Relaxed structures from a DFT study of Ge on Si's site at the Lomer edge dislocation in Si (Fd-3m)

They can include metastable forms and reference structures, such as a clean host or a free molecule. Learned potentials proposed many of the starting structures, and made any amorphous part.

The defect in the dipole's cell (GeSi559), relaxed in r2SCAN:
560
Lattice="19.118 -19.3038 -1.9265 19.1181 19.3038 1.9234 0 0 15.3992" pbc="T T T"
Si 19.198 -17.249 -0.002
Si 21.215 -15.866 -0.002
Si 17.389 -15.842 -0.002
Si 15.893 -11.68 -0.001
Si 19.627 -11.74 -0.002
Si 23.468 -11.733 -0.003
Si 12.13 -11.548 0.003
Si 25.448 -10.369 -0.002
Si 10.194 -10.29 0
Si 14.053 -10.288 0.001
Si 17.782 -10.319 -0.002
Si 21.55 -10.346 -0.002
Si 8.273 -6.471 -0.001
Si 12.114 -6.471 -0.001
Si 15.826 -6.309 -0.001
Si 19.53 -6.194 -0.002
Si 23.396 -6.166 -0.003
Si 27.35 -6.034 -0.003
Si 31.274 -6.034 -0.003
Si 10.193 -5.237 -0.001
Si 6.49 -5.022 -0.001
Si 13.898 -5.022 -0.001
Si 17.578 -4.815 -0.002
Si 21.394 -4.806 -0.002
Si 25.287 -4.739 -0.003
Si 33.337 -4.74 -0.002
Si 29.312 -4.571 -0.003
Si 9.003 -1.244 -0.001
Si 11.384 -1.244 -0.001
Si 5.41 -0.765 0
Si 14.976 -0.764 -0.002
Si 1.539 -0.709 0
Si 18.848 -0.709 -0.002
Si 22.721 -0.667 -0.002
Si 35.903 -0.666 -0.003
Si 26.663 -0.547 0
Si 31.962 -0.547 -0.001
Si 18.848 -18.592 1.923
Si 17.578 -14.486 1.923
Si 21.394 -14.496 1.923
Si 19.53 -13.107 1.923
Si 23.395 -13.135 1.922
Si 15.825 -12.992 1.924
Si 10.194 -9.009 1.925
Si 14.051 -9.005 1.926
Si 17.782 -8.983 1.923
Si 21.551 -8.955 1.923
Si 25.449 -8.933 1.922
Si 29.312 -8.926 1.922
Si 8.261 -7.745 1.925
Si 12.126 -7.745 1.924
Si 15.895 -7.619 1.925
Si 19.627 -7.561 1.923
Si 23.469 -7.569 1.922
Si 27.375 -7.482 1.922
Si 10.193 -3.991 1.924
Si 6.583 -3.721 1.924
Si 13.805 -3.721 1.924
Si 17.388 -3.458 1.923
Si 21.215 -3.436 1.923
Si 25.161 -3.342 1.923
Si 33.463 -3.343 1.923
Si 29.313 -3.11 1.923
Si 8.505 -2.476 1.924
Si 11.882 -2.477 1.924
Si 4.986 -2.098 1.925
Si 15.401 -2.097 1.923
Si 19.198 -2.052 1.923
Si 23.055 -2.02 1.923
Si 35.569 -2.02 1.922
Si 27.056 -1.896 1.924
Si 31.568 -1.896 1.924
Si 7.938 1.895 1.924
Si 12.448 1.895 1.924
Si 3.937 2.022 1.924
Si 16.45 2.022 1.923
Si 20.308 2.055 1.923
Si 24.105 2.099 1.923
Si 34.52 2.1 1.922
Si 27.623 2.479 1.921
Si 31.001 2.479 1.922
Si 10.193 3.111 1.924
Si 6.043 3.343 1.924
Si 14.343 3.342 1.924
Si 18.291 3.438 1.924
Si 22.118 3.461 1.923
Si 25.701 3.723 1.923
Si 32.923 3.723 1.923
Si 29.312 3.994 1.93
Si 8.257 7.484 1.924
Si 12.13 7.484 1.924
Si 16.037 7.57 1.924
Si 19.879 7.564 1.924
Si 23.613 7.624 1.923
Si 27.376 7.755 1.927
Si 10.194 8.927 1.924
Si 14.057 8.935 1.924
Si 17.955 8.957 1.924
Si 21.723 8.985 1.923
Si 25.452 9.016 1.926
Si 23.68 12.995 1.923
Si 16.111 13.137 1.924
Si 19.975 13.109 1.924
Si 18.111 14.498 1.924
Si 21.927 14.488 1.923
Si 19.197 -17.249 3.848
Si 21.215 -15.866 3.848
Si 17.389 -15.842 3.848
Si 15.893 -11.68 3.849
Si 19.627 -11.74 3.848
Si 23.468 -11.733 3.847
Si 12.126 -11.554 3.849
Si 25.448 -10.369 3.847
Si 10.194 -10.29 3.849
Si 14.05 -10.291 3.848
Si 17.782 -10.319 3.848
Si 21.55 -10.346 3.847
Si 8.273 -6.47 3.849
Si 12.114 -6.47 3.849
Si 15.827 -6.306 3.848
Si 19.53 -6.194 3.848
Si 23.396 -6.167 3.848
Si 27.35 -6.034 3.847
Si 31.274 -6.034 3.847
Si 10.193 -5.236 3.849
Si 6.49 -5.021 3.849
Si 13.898 -5.021 3.849
Si 17.579 -4.813 3.848
Si 21.394 -4.806 3.848
Si 25.287 -4.74 3.848
Si 33.337 -4.74 3.848
Si 29.312 -4.571 3.848
Si 9.003 -1.244 3.849
Si 11.384 -1.244 3.849
Si 5.41 -0.765 3.849
Si 14.976 -0.764 3.848
Si 1.539 -0.709 3.849
Si 18.849 -0.709 3.848
Si 22.722 -0.667 3.848
Si 35.903 -0.666 3.847
Si 26.664 -0.544 3.848
Si 31.961 -0.544 3.847
Si 7.545 0.545 3.849
Si 12.841 0.545 3.849
Si 3.603 0.668 3.85
Si 16.784 0.669 3.848
Si 20.657 0.712 3.848
Si 24.529 0.766 3.848
Si 34.096 0.767 3.847
Si 28.121 1.246 3.846
Si 30.503 1.245 3.847
Si 10.194 4.572 3.849
Si 6.169 4.741 3.849
Si 14.218 4.74 3.849
Si 18.112 4.808 3.849
Si 21.928 4.817 3.848
Si 25.608 5.025 3.848
Si 33.016 5.025 3.847
Si 8.231 6.036 3.849
Si 12.156 6.035 3.849
Si 16.11 6.168 3.849
Si 19.976 6.196 3.848
Si 23.68 6.312 3.848
Si 27.391 6.474 3.848
Si 31.234 6.475 3.847
Si 17.955 10.348 3.849
Si 21.723 10.321 3.848
Si 25.454 10.298 3.85
Si 14.057 10.37 3.849
Si 16.037 11.734 3.849
Si 19.878 11.742 3.848
Si 23.611 11.684 3.849
Si 12.131 11.822 3.849
Si 22.116 15.845 3.848
Si 18.291 15.868 3.849
Si 20.308 17.252 3.848
Si 29.312 5.241 3.851
Si 18.848 -18.592 5.773
Si 17.578 -14.486 5.773
Si 21.394 -14.496 5.773
Si 19.53 -13.107 5.773
Si 23.395 -13.135 5.772
Si 15.825 -12.992 5.773
Si 10.194 -9.009 5.773
Si 14.051 -9.005 5.771
Si 17.782 -8.983 5.773
Si 21.55 -8.955 5.772
Si 25.449 -8.934 5.772
Si 29.312 -8.926 5.772
Si 8.261 -7.745 5.774
Si 12.126 -7.745 5.773
Si 15.895 -7.619 5.772
Si 19.627 -7.561 5.773
Si 23.468 -7.569 5.772
Si 27.375 -7.482 5.772
Si 10.193 -3.991 5.774
Si 6.583 -3.721 5.774
Si 13.805 -3.721 5.774
Si 17.389 -3.458 5.773
Si 21.215 -3.435 5.773
Si 25.162 -3.341 5.772
Si 33.463 -3.341 5.772
Si 29.313 -3.109 5.772
Si 8.505 -2.476 5.774
Si 11.882 -2.477 5.774
Si 4.985 -2.098 5.775
Si 15.401 -2.097 5.773
Si 19.198 -2.052 5.773
Si 23.055 -2.02 5.773
Si 35.568 -2.02 5.772
Si 27.057 -1.893 5.772
Si 31.567 -1.894 5.772
Si 7.938 1.895 5.774
Si 12.448 1.895 5.774
Si 3.937 2.022 5.774
Si 16.451 2.022 5.773
Si 20.309 2.055 5.773
Si 24.105 2.1 5.773
Si 34.52 2.1 5.771
Si 27.624 2.48 5.772
Si 31.001 2.479 5.772
Si 10.193 3.111 5.774
Si 6.043 3.343 5.774
Si 14.343 3.342 5.774
Si 18.291 3.438 5.773
Si 22.118 3.461 5.773
Si 25.701 3.723 5.772
Si 32.923 3.723 5.772
Si 29.312 3.994 5.772
Si 8.257 7.484 5.774
Si 12.13 7.484 5.774
Si 16.037 7.57 5.774
Si 19.879 7.563 5.773
Si 23.612 7.624 5.773
Si 27.379 7.749 5.773
Si 10.194 8.927 5.774
Si 14.057 8.935 5.774
Si 17.955 8.957 5.774
Si 21.723 8.985 5.773
Si 25.455 9.012 5.773
Si 23.679 12.997 5.773
Si 16.111 13.137 5.774
Si 19.975 13.109 5.773
Si 18.111 14.498 5.774
Si 21.926 14.49 5.773
Si 19.198 -17.249 7.698
Si 21.215 -15.866 7.697
Si 17.389 -15.842 7.698
Si 15.893 -11.68 7.699
Si 19.627 -11.74 7.698
Si 23.468 -11.733 7.697
Si 12.13 -11.549 7.694
Si 25.448 -10.369 7.697
Si 10.194 -10.29 7.698
Si 14.053 -10.287 7.696
Si 17.782 -10.319 7.698
Si 21.55 -10.346 7.697
Si 8.273 -6.471 7.699
Si 12.114 -6.471 7.698
Si 15.826 -6.309 7.698
Si 19.529 -6.194 7.698
Si 23.395 -6.167 7.697
Si 27.35 -6.034 7.697
Si 31.274 -6.035 7.697
Si 10.193 -5.237 7.699
Si 6.49 -5.022 7.699
Si 13.898 -5.022 7.698
Si 17.578 -4.815 7.698
Si 21.394 -4.806 7.697
Si 25.287 -4.74 7.696
Si 33.337 -4.74 7.697
Si 29.312 -4.571 7.697
Si 9.002 -1.244 7.699
Si 11.384 -1.244 7.699
Si 5.41 -0.765 7.699
Si 14.976 -0.764 7.698
Si 1.539 -0.709 7.699
Si 18.849 -0.709 7.698
Si 22.722 -0.667 7.698
Si 35.903 -0.666 7.696
Si 26.664 -0.544 7.697
Si 31.961 -0.544 7.697
Si 7.545 0.545 7.699
Si 12.841 0.545 7.699
Si 3.603 0.668 7.699
Si 16.784 0.669 7.698
Si 20.658 0.712 7.698
Si 24.53 0.766 7.698
Si 34.095 0.767 7.696
Si 28.121 1.246 7.697
Si 30.503 1.245 7.698
Si 10.193 4.572 7.699
Si 6.169 4.741 7.699
Si 14.218 4.74 7.699
Si 18.112 4.808 7.698
Si 21.928 4.817 7.698
Si 25.608 5.025 7.697
Si 33.016 5.025 7.697
Si 29.312 5.241 7.693
Si 8.231 6.036 7.699
Si 12.156 6.035 7.699
Si 16.11 6.168 7.699
Si 19.976 6.196 7.698
Si 23.68 6.312 7.697
Si 27.391 6.474 7.697
Si 31.234 6.475 7.696
Si 17.955 10.347 7.699
Si 21.723 10.321 7.698
Si 25.454 10.298 7.696
Si 14.057 10.37 7.699
Si 16.037 11.734 7.699
Si 19.878 11.742 7.698
Si 23.611 11.684 7.697
Si 12.131 11.821 7.699
Si 22.116 15.845 7.698
Si 18.291 15.868 7.698
Si 20.307 17.252 7.698
Si 18.848 -18.592 9.623
Si 17.578 -14.486 9.623
Si 21.394 -14.496 9.622
Si 19.53 -13.107 9.622
Si 23.395 -13.135 9.622
Si 15.824 -12.993 9.624
Si 10.194 -9.01 9.623
Si 14.05 -9.008 9.623
Si 17.782 -8.983 9.623
Si 21.55 -8.955 9.622
Si 25.449 -8.933 9.622
Si 29.312 -8.926 9.622
Si 8.261 -7.746 9.624
Si 12.125 -7.745 9.623
Si 15.893 -7.621 9.623
Si 19.626 -7.561 9.623
Si 23.468 -7.569 9.622
Si 27.375 -7.482 9.622
Si 10.193 -3.992 9.624
Si 6.583 -3.721 9.624
Si 13.805 -3.721 9.623
Si 17.388 -3.459 9.623
Si 21.215 -3.436 9.622
Si 25.161 -3.342 9.621
Si 33.463 -3.343 9.621
Si 29.313 -3.11 9.622
Si 8.505 -2.477 9.623
Si 11.882 -2.478 9.624
Si 4.986 -2.098 9.624
Si 15.401 -2.097 9.623
Si 19.197 -2.052 9.623
Si 23.055 -2.02 9.622
Si 35.569 -2.02 9.621
Si 27.056 -1.896 9.621
Si 31.568 -1.897 9.621
Si 7.938 1.895 9.624
Si 12.448 1.895 9.624
Si 3.937 2.022 9.624
Si 16.45 2.022 9.623
Si 20.308 2.055 9.623
Si 24.105 2.099 9.623
Si 34.52 2.1 9.621
Si 27.623 2.479 9.622
Si 31.001 2.479 9.623
Si 10.193 3.111 9.624
Si 6.043 3.343 9.624
Si 14.343 3.343 9.624
Si 18.291 3.438 9.623
Si 22.118 3.461 9.623
Si 25.701 3.723 9.622
Si 32.923 3.723 9.621
Si 29.312 3.994 9.614
Si 8.257 7.484 9.624
Si 12.13 7.484 9.624
Si 16.037 7.57 9.624
Si 19.879 7.563 9.623
Si 23.613 7.624 9.623
Si 27.376 7.755 9.618
Si 10.194 8.927 9.624
Si 14.057 8.935 9.624
Si 17.955 8.957 9.624
Si 21.723 8.985 9.623
Si 25.453 9.016 9.62
Si 23.68 12.995 9.623
Si 16.111 13.137 9.623
Si 19.975 13.109 9.623
Si 18.112 14.498 9.623
Si 21.927 14.488 9.623
Si 19.2 -17.249 11.548
Si 21.216 -15.866 11.547
Si 17.392 -15.842 11.547
Si 15.892 -11.68 11.548
Si 19.627 -11.74 11.547
Si 23.468 -11.733 11.547
Si 12.125 -11.554 11.548
Si 25.448 -10.369 11.547
Si 10.194 -10.29 11.549
Si 14.049 -10.292 11.548
Si 17.782 -10.319 11.548
Si 21.55 -10.346 11.547
Si 8.273 -6.471 11.549
Si 12.114 -6.471 11.548
Si 15.826 -6.308 11.548
Si 19.53 -6.194 11.547
Si 23.396 -6.166 11.547
Si 27.35 -6.034 11.547
Si 31.274 -6.034 11.547
Si 10.193 -5.237 11.549
Si 6.49 -5.022 11.549
Si 13.897 -5.022 11.548
Si 17.578 -4.815 11.548
Si 21.394 -4.806 11.547
Si 25.287 -4.739 11.547
Si 33.337 -4.74 11.547
Si 29.312 -4.571 11.547
Si 9.003 -1.244 11.548
Si 11.384 -1.244 11.549
Si 5.41 -0.765 11.549
Si 14.976 -0.764 11.548
Si 1.539 -0.709 11.549
Si 18.848 -0.709 11.548
Si 22.721 -0.667 11.547
Si 35.903 -0.666 11.546
Si 26.663 -0.547 11.545
Si 31.962 -0.547 11.545
Si 7.545 0.545 11.549
Si 12.841 0.545 11.548
Si 3.603 0.668 11.549
Si 16.784 0.669 11.548
Si 20.657 0.712 11.548
Si 24.529 0.766 11.548
Si 34.096 0.767 11.546
Si 28.12 1.241 11.545
Si 30.504 1.24 11.546
Si 10.193 4.572 11.549
Si 6.169 4.741 11.548
Si 14.218 4.74 11.549
Si 18.112 4.808 11.548
Si 21.928 4.818 11.548
Si 25.61 5.023 11.547
Si 33.014 5.023 11.547
Si 29.312 5.266 11.517
Si 8.231 6.036 11.549
Si 12.156 6.035 11.549
Si 16.11 6.168 11.549
Si 19.976 6.196 11.548
Si 23.682 6.311 11.548
Si 27.385 6.482 11.542
Si 31.239 6.482 11.541
Si 17.955 10.348 11.548
Si 21.723 10.321 11.548
Si 25.456 10.296 11.548
Si 14.057 10.37 11.548
Si 16.037 11.734 11.548
Si 19.878 11.742 11.548
Si 23.612 11.683 11.548
Si 12.131 11.821 11.548
Si 22.117 15.845 11.548
Si 18.291 15.868 11.548
Si 20.308 17.251 11.548
Si 18.848 -18.592 13.473
Si 17.578 -14.486 13.473
Si 21.394 -14.496 13.472
Si 19.53 -13.107 13.472
Si 23.395 -13.135 13.472
Si 15.824 -12.993 13.473
Si 10.194 -9.01 13.474
Si 14.05 -9.008 13.473
Si 17.782 -8.983 13.473
Si 21.55 -8.955 13.472
Si 25.449 -8.933 13.472
Si 29.312 -8.926 13.472
Si 8.261 -7.746 13.474
Si 12.125 -7.746 13.473
Si 15.893 -7.621 13.473
Si 19.626 -7.561 13.472
Si 23.469 -7.569 13.472
Si 27.375 -7.482 13.472
Si 10.193 -3.992 13.473
Si 6.583 -3.721 13.474
Si 13.805 -3.721 13.473
Si 17.388 -3.459 13.472
Si 21.215 -3.435 13.472
Si 25.162 -3.341 13.472
Si 33.463 -3.342 13.472
Si 29.313 -3.11 13.472
Si 8.505 -2.477 13.473
Si 11.882 -2.478 13.474
Si 4.986 -2.098 13.474
Si 15.401 -2.097 13.473
Si 19.197 -2.052 13.473
Si 23.055 -2.02 13.472
Si 35.568 -2.02 13.471
Si 27.057 -1.894 13.472
Si 31.568 -1.895 13.472
Si 7.939 1.896 13.473
Si 12.448 1.895 13.473
Si 3.938 2.022 13.474
Si 16.449 2.022 13.473
Si 20.306 2.055 13.473
Si 24.1 2.099 13.473
Si 34.525 2.1 13.471
Si 27.607 2.459 13.471
Si 31.017 2.458 13.472
Si 10.193 3.111 13.473
Si 6.044 3.343 13.473
Si 14.343 3.342 13.474
Si 18.289 3.438 13.473
Si 22.114 3.461 13.473
Si 25.698 3.72 13.472
Si 32.926 3.72 13.472
Ge 29.312 4.013 13.472
Si 8.257 7.484 13.473
Si 12.13 7.484 13.473
Si 16.037 7.57 13.473
Si 19.879 7.563 13.473
Si 23.613 7.624 13.472
Si 27.381 7.749 13.472
Si 10.194 8.927 13.473
Si 14.057 8.935 13.473
Si 17.955 8.957 13.473
Si 21.724 8.985 13.473
Si 25.456 9.011 13.472
Si 23.68 12.995 13.472
Si 16.111 13.137 13.473
Si 19.975 13.109 13.473
Si 18.111 14.498 13.473
Si 21.927 14.489 13.473
Si 7.545 0.545 15.398
Si 12.841 0.545 15.398
Si 3.603 0.668 15.399
Si 16.784 0.669 15.398
Si 20.657 0.712 15.397
Si 24.529 0.766 15.397
Si 34.096 0.767 15.396
Si 28.12 1.241 15.398
Si 30.504 1.24 15.399
Si 10.193 4.572 15.398
Si 6.169 4.741 15.398
Si 14.218 4.74 15.398
Si 18.112 4.808 15.398
Si 21.928 4.818 15.398
Si 25.61 5.023 15.397
Si 33.014 5.023 15.397
Si 29.312 5.266 15.427
Si 8.231 6.036 15.398
Si 12.156 6.035 15.398
Si 16.11 6.168 15.398
Si 19.976 6.196 15.398
Si 23.681 6.311 15.397
Si 27.385 6.482 15.403
Si 31.239 6.482 15.402
Si 17.955 10.348 15.398
Si 21.723 10.321 15.397
Si 25.456 10.296 15.397
Si 14.057 10.37 15.398
Si 16.037 11.734 15.398
Si 19.878 11.742 15.398
Si 23.612 11.683 15.397
Si 12.131 11.821 15.398
Si 22.117 15.845 15.398
Si 18.291 15.869 15.398
Si 20.308 17.251 15.398
